Relaxed structures from a DFT study of these cases:
- W on Ga's site with added H near the interface of amorphous Al2O3 on amorphous InGa3Zn2O8
- W on Ga's site near the interface of amorphous Al2O3 on amorphous InGa3Zn2O8

They can include metastable forms and reference structures, such as a clean host or a free molecule. Learned potentials proposed many of the starting structures, and made any amorphous part.

A periodic cell (Al52Ga29In10O158WZn20, charge +3), relaxed in r2SCAN:
270
Lattice="11 0 0 0 11 0 0 0 25.3497" pbc="T T T"
O 7.853 9.362 0.234
O 0.248 9.926 0.238
Ga 8.352 3.839 0.251
In 2.499 3.919 0.426
Zn 7.497 0.302 0.601
Zn 3.603 0.748 0.597
Ga 5.545 5.179 0.919
O 5.871 7.162 0.927
Ga 9.581 9.071 0.898
Ga 3.216 7.32 1.024
O 3.694 5.513 1.137
O 5.795 3.146 1.212
O 8.922 5.391 1.231
In 10.911 6.158 1.176
O 1.4 7.755 1.207
O 3.254 10.167 1.633
O 2.999 2.316 1.665
O 8.919 2.76 1.689
Zn 10.881 2.867 1.701
O 0.39 0.975 1.756
Zn 1.395 9.896 1.847
O 6.31 0.333 2.132
O 9.02 10.528 2.114
O 0.779 4.464 2.307
O 9.847 7.758 2.322
Ga 6.009 2.042 2.62
O 3.939 7.887 2.697
O 6.013 5.404 2.782
Zn 8.344 6.351 2.879
Ga 5.679 7.246 2.905
Ga 10.287 0.387 3.134
Zn 8.608 3.619 3.329
O 7.292 7.942 3.322
Ga 3.838 9.916 3.316
Ga 2.804 1.992 3.428
In 7.35 9.975 3.36
O 0.391 9.843 3.616
O 1.103 6.725 3.848
O 4.63 2.484 3.885
Zn 4.829 4.517 3.927
Ga 10.833 8.036 3.856
Ga 1.314 4.831 4.036
O 2.819 0.32 4.105
O 7.15 2.311 4.125
O 9.995 1.863 4.26
Zn 2.945 7.121 4.306
O 5.427 9.975 4.271
O 8.644 5.132 4.409
O 1.739 2.932 4.556
O 3.166 5.159 4.697
O 8.7 10.668 4.886
O 5.115 7.227 5.043
O 3.012 8.927 5.04
Zn 1.618 10.268 5.145
Ga 8.369 1.464 5.263
Ga 5.564 2.357 5.551
O 10.179 7.924 5.554
Ga 4.776 8.912 5.634
O 5.856 4.2 5.723
Zn 10.718 2.985 5.769
O 0.591 4.726 5.803
In 7.729 4.988 6.347
Zn 4.773 5.897 6.329
O 6.67 0.994 6.354
In 2.516 3.788 6.439
O 8.846 2.746 6.546
In 9.387 9.544 6.502
Zn 10.796 6.307 6.577
O 4.059 2.255 6.712
O 0.61 10.19 6.789
O 7.328 9.107 6.898
O 4.89 10.1 7.075
O 0.989 2.51 7.429
O 9.22 5.749 7.468
O 6.175 6.175 7.642
O 1.324 7.09 7.602
O 3.638 5.071 7.709
W 6.545 10.526 7.661
Zn 1.362 0.651 7.756
O 8.555 0.151 8.041
Ga 0.742 8.708 8.027
Ga 4.355 1.723 8.434
In 8.063 2.258 8.498
O 9.936 8.965 8.522
O 7.049 4.009 8.623
O 4.093 8.121 8.619
O 3.103 0.397 8.799
O 6.068 1.123 8.829
Ga 5.323 4.683 8.775
Zn 2.801 6.554 8.792
Ga 0.309 2.887 9.143
In 6.048 7.544 9.22
Zn 8.849 5.253 9.268
Ga 3.397 9.574 9.359
O 6.393 9.748 9.402
O 0.102 0.948 9.509
O 9.606 3.368 9.547
O 1.527 9.429 9.494
O 4.377 3.143 9.576
Ga 9.536 10.857 9.71
O 1.598 4.013 9.819
O 7.888 7.019 9.992
Ga 9.493 7.918 10.022
O 4.949 5.925 10.092
O 10.366 6.356 10.209
Zn 1.683 0.18 10.436
O 8.298 1.103 10.49
Zn 6.475 0.385 10.721
Ga 3.042 3.329 10.812
O 2.392 6.859 10.789
O 9.673 9.507 11.026
O 3.283 9.775 11.241
In 0.809 5.416 11.281
O 2.376 1.693 11.431
In 9.221 2.638 11.71
Ga 4.226 6.342 11.767
Zn 7.681 6.296 11.875
O 5.316 1.106 12.039
Ga 2.234 8.362 11.961
O 0.043 3.558 12.097
O 8.201 4.483 12.107
O 3.427 4.592 12.093
O 5.929 7.171 12.178
Zn 3.738 0.195 12.56
O 10.302 1.034 12.789
Ga 1.062 1.537 12.819
O 8.417 7.883 12.94
Ga 9.803 9.124 12.889
O 0.627 8.373 12.953
O 3.448 7.508 13.072
O 0.677 5.69 13.334
Ga 6.189 1.921 13.426
O 2.009 10.985 13.403
Ga 6.645 8.332 13.489
O 8.041 2.125 13.573
O 5.998 3.732 13.627
O 6.523 10.135 13.721
Zn 4.1 4.116 13.806
Al 7.849 4.117 13.816
Al 0.205 4.092 13.91
O 1.436 2.783 14.025
Al 0.739 7.125 14.298
O 9.709 10.049 14.459
Ga 9.446 0.958 14.59
O 9.54 4.027 14.564
O 7.503 5.658 14.722
Al 3.757 7.538 14.895
O 4.208 5.728 15.005
O 5.776 7.645 15.045
O 5.508 1.408 15.104
O 3.427 9.358 15.087
Al 2.048 10.487 15.11
O 2.099 6.862 15.328
O 10.336 7.332 15.297
Al 6.476 10.888 15.299
O 3.317 3.459 15.537
Al 5.893 5.815 15.596
Al 8.777 6.537 15.702
O 10.572 1.933 15.841
Al 1.532 2.533 15.816
O 0.85 4.322 15.79
O 8.065 0.42 15.888
Al 2.547 5.17 15.86
O 2.34 0.967 16
Al 9.978 9.026 15.989
O 0.731 9.67 15.998
O 8.288 8.255 16.07
Al 4.82 2.733 16.188
Al 9.838 3.586 16.367
O 5.869 4.153 16.446
O 5.783 9.833 16.493
Al 6.633 8.247 16.721
Al 4.119 9.408 16.741
O 8.152 2.899 16.94
O 9.034 5.213 16.889
O 4.096 7.68 16.976
O 6.735 6.408 17.14
Al 7.374 4.453 17.354
Al 8.035 1.241 17.47
O 2.649 5.321 17.602
O 4.381 1.973 17.667
O 1.631 2.602 17.738
Al 1.216 9.656 17.739
O 2.968 10.233 17.654
Al 2.76 1.054 17.912
O 10.26 9.158 18.04
Al 2.936 7.002 18.136
O 10.408 3.501 18.165
O 1.478 7.992 18.212
O 6.606 0.653 18.319
Al 1.294 4.358 18.372
O 6.924 8.574 18.446
O 0.989 0.246 18.547
O 9.443 0.842 18.46
Al 0.003 1.833 18.521
O 0.218 5.753 18.581
Al 9.553 5.092 18.936
Al 7.338 6.873 18.916
Al 10.846 7.463 18.933
O 9.088 6.905 19.045
O 7.596 4.826 19.068
Al 5.21 1.601 19.218
Al 9.534 10.268 19.318
Al 6.465 10.106 19.364
O 3.469 0.975 19.674
O 4.824 9.385 19.664
O 3.543 6.828 19.764
O 6.025 2.969 20.124
O 1.992 4.259 20.076
O 6.056 6.489 20.089
O 0.57 1.923 20.221
O 8.042 10.091 20.215
Al 1.091 0.17 20.445
Al 6.234 4.75 20.526
O 5.802 0.512 20.622
Al 4.994 7.864 20.647
O 2.213 9.755 20.589
O 9.867 4.73 20.655
O 0.273 7.528 20.655
O 10.541 10.338 20.729
Al 3.877 10.515 20.669
Al 3.029 5.53 20.825
Al 1.393 3.041 21.246
O 4.467 4.684 21.447
Al 6.643 1.879 21.47
Al 0.122 5.855 21.503
Al 1.817 8.163 21.523
O 6.312 8.608 21.675
O 1.865 6.259 21.922
O 3.68 8.147 21.915
Al 7.693 9.586 21.883
O 8.329 2.374 21.96
O 7.271 4.91 22.032
Al 8.968 4.244 22.142
O 1.099 0.428 22.242
O 2.781 2.474 22.254
O 0.464 3.963 22.387
Al 10.716 10.198 22.55
O 4.006 10.926 22.486
Al 4.208 3.432 22.68
O 9.191 9.076 22.695
O 5.705 2.502 22.845
O 9.874 6.042 22.751
O 7.196 0.097 22.869
Al 2.571 0.839 23.017
O 0.897 8.851 23.02
Al 8.524 1.368 23.428
Al 6.663 5.759 23.466
Al 9.325 7.488 23.505
Al 4.266 7.912 23.53
Al 5.469 10.769 23.518
O 5.109 6.421 23.681
O 10.033 0.504 23.84
O 9.306 3.812 23.962
O 7.678 7.103 24.03
Al 0.071 3.989 24.062
O 5.429 9.132 24.22
O 4.104 3.501 24.451
O 2.132 0.608 24.673
Al 5.777 2.605 24.747
O 2.91 8.022 24.664
O 6.695 4.543 24.831
Al 1.085 8.422 24.762
O 5.215 0.864 24.885
O 7.61 1.94 24.853
O 0.981 5.189 24.976
O 10.315 7.708 24.971
O 0.506 2.629 25.116
Al 6.669 8.162 25.056
Al 0.416 0.788 25.178

A periodic cell (Al52Ga29In10O158WZn20, charge +3), relaxed in r2SCAN:
270
Lattice="11 0 0 0 11 0 0 0 25.3497" pbc="T T T"
Ga 8.365 3.795 0.238
O 7.819 9.345 0.246
O 0.26 9.922 0.264
Zn 7.182 0.203 0.497
Zn 3.592 0.784 0.514
In 2.501 3.918 0.484
Ga 5.542 5.197 0.941
Ga 9.575 9.092 0.897
O 5.844 7.16 0.974
In 10.931 6.143 1.123
Ga 3.235 7.355 1.084
O 5.801 3.085 1.228
O 8.949 5.368 1.163
O 3.693 5.526 1.176
O 1.409 7.753 1.224
O 3.327 10.106 1.43
O 8.971 2.719 1.639
O 3.029 2.27 1.687
Zn 10.915 2.822 1.728
O 0.424 0.928 1.804
Zn 1.474 9.954 1.875
O 6.103 0.178 2.185
O 9.012 10.491 2.15
O 0.852 4.43 2.267
O 9.865 7.731 2.277
Ga 5.987 1.968 2.622
O 6.006 5.372 2.802
Zn 8.366 6.344 2.775
O 3.968 7.964 2.787
Ga 5.675 7.204 3.034
Ga 4.211 10.039 2.99
Ga 10.29 0.327 3.18
Zn 8.64 3.524 3.288
O 7.319 7.895 3.321
Ga 2.837 1.86 3.444
In 7.407 9.924 3.422
O 0.453 9.795 3.62
O 1.212 6.708 3.804
Ga 10.905 7.979 3.775
O 4.65 2.395 3.923
Zn 4.846 4.429 3.929
O 2.941 0.104 3.953
O 7.193 2.221 4.04
Ga 1.403 4.818 3.981
O 9.991 1.876 4.224
O 8.712 5.103 4.269
O 5.469 9.899 4.32
O 1.772 2.823 4.546
Zn 2.987 7.139 4.465
O 3.205 5.103 4.688
O 8.827 10.684 4.851
O 5.181 7.187 5.114
Zn 1.774 10.066 5.113
Ga 8.364 1.45 5.279
O 10.158 7.781 5.422
Ga 5.606 2.285 5.596
O 2.961 8.683 5.62
Zn 10.811 2.936 5.663
O 5.934 4.136 5.687
O 0.645 4.686 5.723
Ga 4.772 8.911 5.713
In 7.829 4.976 6.144
In 2.541 3.747 6.407
Zn 4.913 5.833 6.399
In 9.396 9.392 6.399
O 6.809 1.137 6.48
O 8.901 2.853 6.455
Zn 10.841 6.256 6.497
O 7.311 9.242 6.589
O 4.051 2.205 6.671
O 0.555 10.071 6.716
O 4.973 10.061 7.162
O 0.979 2.486 7.412
O 9.229 5.707 7.378
O 1.303 6.97 7.622
Zn 1.113 0.588 7.676
O 3.666 4.997 7.696
O 6.287 5.786 7.806
W 6.654 10.391 7.835
Ga 0.7 8.602 8.008
O 8.515 0.187 8.208
Ga 4.175 1.49 8.333
In 8.169 2.345 8.349
O 9.871 8.753 8.354
O 2.872 0.243 8.662
O 4.149 8.001 8.722
Ga 5.213 4.457 8.836
Zn 2.792 6.485 8.778
O 5.735 0.733 8.934
Ga 0.321 2.911 9.125
O 6.663 3.37 9.231
Zn 9.169 5.405 9.238
In 6.056 7.28 9.344
O 6.772 9.312 9.255
Ga 3.332 9.476 9.295
O 9.628 3.494 9.445
O 10.994 0.992 9.513
O 1.454 9.285 9.517
O 4.152 2.899 9.551
O 1.568 4.061 9.82
Ga 9.349 0.082 9.943
O 7.972 6.866 10.024
Ga 9.433 8.007 9.982
O 4.89 5.707 10.156
O 10.501 6.546 10.209
Zn 1.581 0.103 10.34
O 8.173 1.392 10.525
Zn 6.136 1.911 10.496
O 2.435 6.863 10.81
Ga 2.922 3.266 10.853
O 9.622 9.583 10.998
O 3.249 9.798 11.182
In 0.828 5.475 11.309
O 2.228 1.621 11.383
In 9.204 2.752 11.735
Ga 4.146 6.323 11.767
Zn 7.675 6.326 11.934
Ga 2.223 8.401 11.954
O 5.166 1.463 12.085
O 0.006 3.654 12.087
O 3.341 4.545 12.115
O 5.872 7.229 12.066
O 8.155 4.522 12.173
Zn 3.741 0.246 12.43
O 10.252 1.054 12.757
Ga 1.035 1.439 12.848
O 8.336 7.965 12.916
O 0.591 8.387 12.934
Ga 9.769 9.147 12.88
O 3.417 7.526 13.086
O 0.704 5.71 13.366
Ga 6.542 8.408 13.424
O 2.038 10.944 13.403
Ga 6.172 1.953 13.519
O 8.024 2.157 13.631
O 5.996 3.778 13.731
O 6.38 10.201 13.731
Zn 4.086 4.104 13.803
Al 0.199 4.107 13.907
Al 7.834 4.138 13.876
O 1.383 2.748 14.004
Al 0.732 7.157 14.309
O 9.689 10.076 14.449
Ga 9.398 0.984 14.59
O 9.538 4.05 14.579
O 7.502 5.69 14.752
Al 3.741 7.546 14.902
O 4.184 5.735 15.004
O 5.755 7.66 15.013
O 3.422 9.349 15.123
Al 2.061 10.483 15.117
O 5.488 1.434 15.178
O 10.31 7.355 15.285
Al 6.425 10.901 15.332
O 2.08 6.885 15.357
O 3.288 3.462 15.532
Al 5.874 5.829 15.592
Al 8.761 6.564 15.733
O 10.541 1.935 15.847
Al 1.515 2.534 15.804
O 0.842 4.319 15.779
O 8.03 0.415 15.897
Al 2.527 5.18 15.857
O 2.325 0.97 16.003
Al 9.961 9.051 15.98
O 0.721 9.674 15.99
O 8.279 8.285 16.088
Al 4.79 2.769 16.222
Al 9.824 3.595 16.37
O 5.834 4.188 16.489
O 5.762 9.832 16.526
Al 6.624 8.258 16.73
Al 4.103 9.394 16.774
O 8.127 2.914 16.937
O 9.025 5.226 16.907
O 4.102 7.667 17
O 6.731 6.431 17.14
Al 7.357 4.47 17.364
Al 8.008 1.253 17.47
O 2.634 5.317 17.603
O 4.347 2.002 17.695
O 1.607 2.602 17.734
Al 1.198 9.654 17.735
O 2.95 10.238 17.666
Al 2.738 1.06 17.914
O 10.254 9.162 18.04
Al 2.924 6.993 18.144
O 10.391 3.506 18.165
O 1.471 7.994 18.22
O 6.581 0.668 18.328
Al 1.282 4.357 18.374
O 0.967 0.246 18.541
O 9.42 0.847 18.457
Al 10.981 1.834 18.51
O 6.913 8.582 18.46
O 0.21 5.756 18.587
Al 9.542 5.1 18.936
Al 7.328 6.884 18.927
Al 10.839 7.467 18.942
O 7.579 4.84 19.077
O 9.08 6.914 19.054
Al 5.187 1.612 19.232
Al 9.518 10.272 19.313
Al 6.449 10.116 19.371
O 3.443 0.975 19.684
O 4.808 9.386 19.668
O 3.536 6.821 19.772
O 6.01 2.978 20.136
O 1.986 4.253 20.076
O 6.056 6.502 20.116
O 0.552 1.922 20.209
O 8.03 10.098 20.216
Al 1.073 0.165 20.432
Al 6.228 4.757 20.54
O 5.786 0.519 20.634
O 2.196 9.745 20.592
O 9.857 4.729 20.653
O 0.262 7.525 20.667
Al 4.98 7.869 20.658
O 10.527 10.328 20.725
Al 3.851 10.511 20.662
Al 3.019 5.523 20.833
Al 1.381 3.032 21.236
Al 6.633 1.887 21.475
O 4.456 4.688 21.471
Al 0.108 5.85 21.508
Al 1.806 8.156 21.534
O 6.284 8.644 21.691
O 1.85 6.247 21.929
O 3.67 8.129 21.932
Al 7.697 9.582 21.881
O 8.32 2.356 21.964
O 7.269 4.893 22.045
Al 8.974 4.224 22.143
O 1.079 0.433 22.222
O 2.771 2.475 22.251
O 0.443 3.938 22.382
Al 10.711 10.189 22.547
O 3.986 10.918 22.481
Al 4.192 3.43 22.7
O 9.188 9.056 22.69
O 9.861 6.024 22.76
O 7.199 0.077 22.878
O 5.692 2.502 22.855
Al 2.549 0.837 22.993
O 0.905 8.859 23.032
Al 8.524 1.358 23.443
Al 6.667 5.732 23.485
Al 9.32 7.474 23.512
Al 4.25 7.879 23.548
Al 5.465 10.716 23.465
O 5.116 6.402 23.713
O 10.031 0.482 23.841
O 9.31 3.762 23.95
O 7.675 7.082 24.049
Al 0.079 3.939 24.064
O 5.417 9.106 24.228
O 4.088 3.456 24.48
O 2.113 0.603 24.643
Al 5.788 2.603 24.749
O 2.907 7.986 24.683
Al 1.096 8.429 24.781
O 5.278 0.807 24.877
O 7.593 1.917 24.861
O 6.682 4.517 24.856
O 0.996 5.151 24.951
O 10.321 7.718 24.962
O 0.503 2.595 25.136
Al 6.646 8.124 25.073
Al 0.404 0.762 25.186

A periodic cell (Al52Ga29In10O158WZn20, charge +3), relaxed in HSE06:
270
Lattice="11 0 0 0 11 0 0 0 25.3497" pbc="T T T"
Ga 8.338 3.85 0.285
O 7.792 9.355 0.26
O 0.23 9.933 0.255
Zn 7.119 0.202 0.478
Zn 3.552 0.846 0.491
In 2.477 3.947 0.46
Ga 5.508 5.245 0.904
O 5.778 7.204 0.931
Ga 9.548 9.093 0.915
Ga 3.228 7.378 1.038
O 3.662 5.548 1.129
O 5.795 3.075 1.224
O 8.925 5.407 1.232
In 10.904 6.17 1.176
O 1.396 7.767 1.2
O 3.307 10.17 1.405
O 2.982 2.324 1.675
O 8.91 2.787 1.709
Zn 10.864 2.857 1.707
O 0.39 0.962 1.757
Zn 1.464 9.93 1.841
O 6.069 0.188 2.201
O 8.993 10.497 2.171
O 0.794 4.452 2.299
O 9.842 7.758 2.325
Ga 5.993 1.987 2.632
O 5.957 5.408 2.748
O 3.926 8.011 2.722
Zn 8.337 6.322 2.905
Ga 4.236 10.127 2.931
Ga 5.625 7.236 2.994
Ga 10.296 0.361 3.127
O 7.271 7.912 3.283
Ga 2.824 1.911 3.433
Zn 8.585 3.572 3.38
In 7.394 9.92 3.414
O 0.436 9.834 3.594
O 1.115 6.719 3.816
Ga 10.854 8.036 3.835
O 2.958 0.153 3.923
O 4.634 2.421 3.898
Zn 4.804 4.463 3.886
Ga 1.349 4.82 4.013
O 7.153 2.207 4.104
O 9.99 1.827 4.247
O 5.444 9.904 4.3
O 8.582 5.097 4.441
Zn 2.915 7.177 4.357
O 1.773 2.842 4.568
O 3.156 5.134 4.667
O 8.71 10.633 4.916
O 5.068 7.228 4.988
Zn 1.754 10.15 5.061
Ga 8.382 1.421 5.285
O 10.213 7.921 5.538
Ga 5.58 2.341 5.578
O 5.843 4.189 5.625
O 2.86 8.697 5.591
Ga 4.653 8.916 5.62
Zn 10.754 2.93 5.758
O 0.613 4.682 5.752
Zn 4.811 5.881 6.287
O 6.69 0.978 6.383
In 2.533 3.765 6.418
In 7.696 4.914 6.403
O 8.903 2.685 6.544
Zn 10.796 6.268 6.519
In 9.44 9.534 6.51
O 4.076 2.241 6.722
O 0.625 10.213 6.718
O 7.398 9.104 6.915
O 4.954 10.053 7.094
O 1.021 2.502 7.445
O 9.243 5.677 7.442
O 6.189 6.163 7.622
O 3.641 5.07 7.679
O 1.249 7.019 7.663
W 6.587 10.483 7.684
Zn 1.387 0.624 7.751
Ga 0.8 8.711 7.916
O 8.581 0.154 8.072
O 6.858 3.807 8.27
Ga 4.396 1.704 8.438
In 8.083 2.241 8.489
O 9.999 8.973 8.512
Ga 5.284 4.649 8.73
O 4.155 8.079 8.726
O 3.141 0.387 8.804
Zn 2.797 6.574 8.754
O 6.073 1.052 8.861
Ga 0.32 2.869 9.147
In 6.118 7.486 9.225
Zn 9.15 5.327 9.276
Ga 3.421 9.559 9.347
O 1.568 9.44 9.381
O 6.475 9.692 9.403
O 0.126 0.953 9.527
O 9.606 3.383 9.53
O 4.358 3.121 9.576
Ga 9.56 10.876 9.724
O 1.591 3.987 9.86
O 7.983 6.995 9.977
Ga 9.559 7.956 10.017
O 5.073 5.849 10.115
O 10.471 6.423 10.289
Zn 1.717 0.161 10.422
O 8.328 1.133 10.503
Zn 6.507 0.382 10.73
Ga 3.047 3.297 10.826
O 2.455 6.844 10.807
O 9.707 9.526 11.039
O 3.218 9.779 11.239
In 0.883 5.405 11.329
O 2.373 1.675 11.464
In 9.229 2.646 11.743
Ga 4.259 6.328 11.739
Zn 7.705 6.295 11.862
Ga 2.263 8.332 11.995
O 5.346 1.074 12.07
O 0.023 3.59 12.118
O 8.187 4.469 12.129
O 3.441 4.58 12.089
O 5.948 7.176 12.17
Zn 3.748 0.172 12.564
O 10.314 1.053 12.825
Ga 1.082 1.504 12.863
O 8.424 7.884 12.946
Ga 9.817 9.107 12.905
O 0.643 8.352 12.97
O 3.485 7.487 13.087
O 0.709 5.677 13.369
O 2.031 10.976 13.448
Ga 6.199 1.906 13.456
Ga 6.65 8.315 13.502
O 8.046 2.118 13.594
O 6.001 3.712 13.663
Zn 4.109 4.128 13.815
Al 7.844 4.11 13.837
O 6.52 10.112 13.755
Al 0.195 4.087 13.927
O 1.419 2.78 14.045
Al 0.744 7.115 14.325
O 9.713 10.042 14.469
Ga 9.444 0.955 14.609
O 9.535 4.031 14.589
O 7.502 5.647 14.749
Al 3.764 7.523 14.913
O 4.209 5.717 15.034
O 5.509 1.394 15.127
O 5.781 7.63 15.062
O 3.433 9.339 15.111
Al 2.062 10.474 15.148
O 2.106 6.853 15.348
O 10.329 7.321 15.306
Al 6.472 10.871 15.323
O 3.316 3.452 15.544
Al 5.893 5.804 15.619
Al 8.772 6.526 15.724
Al 1.523 2.534 15.833
O 0.848 4.315 15.815
O 8.058 0.416 15.902
O 10.562 1.932 15.865
Al 2.547 5.157 15.878
O 2.329 0.967 16.021
Al 9.978 9.014 15.993
O 0.731 9.654 16.009
O 8.291 8.243 16.092
Al 4.816 2.728 16.201
Al 9.831 3.581 16.385
O 5.866 4.145 16.469
O 5.781 9.816 16.517
Al 6.633 8.232 16.738
Al 4.119 9.386 16.765
O 9.029 5.206 16.913
O 8.149 2.897 16.966
O 4.093 7.663 16.998
O 6.733 6.398 17.158
Al 7.37 4.448 17.371
Al 8.026 1.237 17.481
O 2.633 5.311 17.62
O 2.954 10.225 17.649
O 4.377 1.969 17.679
Al 1.207 9.644 17.748
O 1.622 2.595 17.751
Al 2.754 1.05 17.915
O 10.256 9.148 18.045
Al 2.921 6.989 18.146
O 10.408 3.501 18.179
O 1.47 7.985 18.231
O 6.6 0.649 18.335
Al 1.27 4.353 18.377
O 0.978 0.236 18.549
O 9.438 0.834 18.46
Al 10.997 1.826 18.513
O 6.904 8.556 18.466
O 0.203 5.753 18.595
Al 9.541 5.096 18.946
Al 7.327 6.859 18.934
Al 10.833 7.46 18.944
O 7.579 4.829 19.084
O 9.076 6.903 19.056
Al 5.204 1.593 19.229
Al 9.525 10.263 19.311
Al 6.452 10.097 19.379
O 3.464 0.964 19.671
O 4.802 9.386 19.657
O 3.538 6.814 19.77
O 6.008 2.971 20.14
O 1.961 4.261 20.087
O 6.052 6.489 20.123
O 0.556 1.916 20.214
O 8.036 10.085 20.208
Al 1.061 0.16 20.436
Al 6.219 4.748 20.548
O 5.801 0.515 20.637
Al 4.976 7.866 20.645
O 2.187 9.747 20.591
O 9.846 4.735 20.666
O 0.254 7.526 20.666
O 10.52 10.322 20.726
Al 3.842 10.502 20.655
Al 3.008 5.524 20.833
Al 1.353 3.044 21.246
Al 6.632 1.889 21.482
O 4.442 4.68 21.47
Al 0.096 5.86 21.506
Al 1.792 8.158 21.533
O 6.278 8.658 21.662
O 1.84 6.252 21.924
O 3.661 8.139 21.914
Al 7.687 9.592 21.874
O 8.311 2.374 21.985
O 7.256 4.899 22.052
O 1.062 0.425 22.219
O 2.748 2.484 22.248
Al 8.963 4.242 22.161
O 0.412 3.942 22.398
Al 10.693 10.193 22.548
O 3.968 10.934 22.466
Al 4.18 3.422 22.695
O 9.168 9.067 22.694
O 9.856 6.044 22.761
O 7.189 0.09 22.869
O 5.68 2.498 22.857
Al 2.528 0.846 22.977
O 0.875 8.853 23.028
Al 5.449 10.744 23.442
Al 8.505 1.367 23.453
Al 6.654 5.749 23.481
Al 9.31 7.489 23.517
Al 4.24 7.904 23.53
O 5.109 6.429 23.694
O 10.014 0.494 23.83
O 9.271 3.819 23.985
O 7.661 7.097 24.043
Al 0.039 3.975 24.077
O 5.411 9.131 24.194
O 4.074 3.46 24.473
O 2.082 0.638 24.624
O 2.89 8.017 24.656
Al 5.782 2.61 24.754
Al 1.065 8.435 24.776
O 5.261 0.815 24.868
O 7.583 1.921 24.872
O 6.66 4.546 24.867
O 0.952 5.167 24.988
O 10.289 7.728 24.982
O 0.457 2.618 25.126
Al 6.626 8.145 25.051
Al 0.378 0.783 25.172
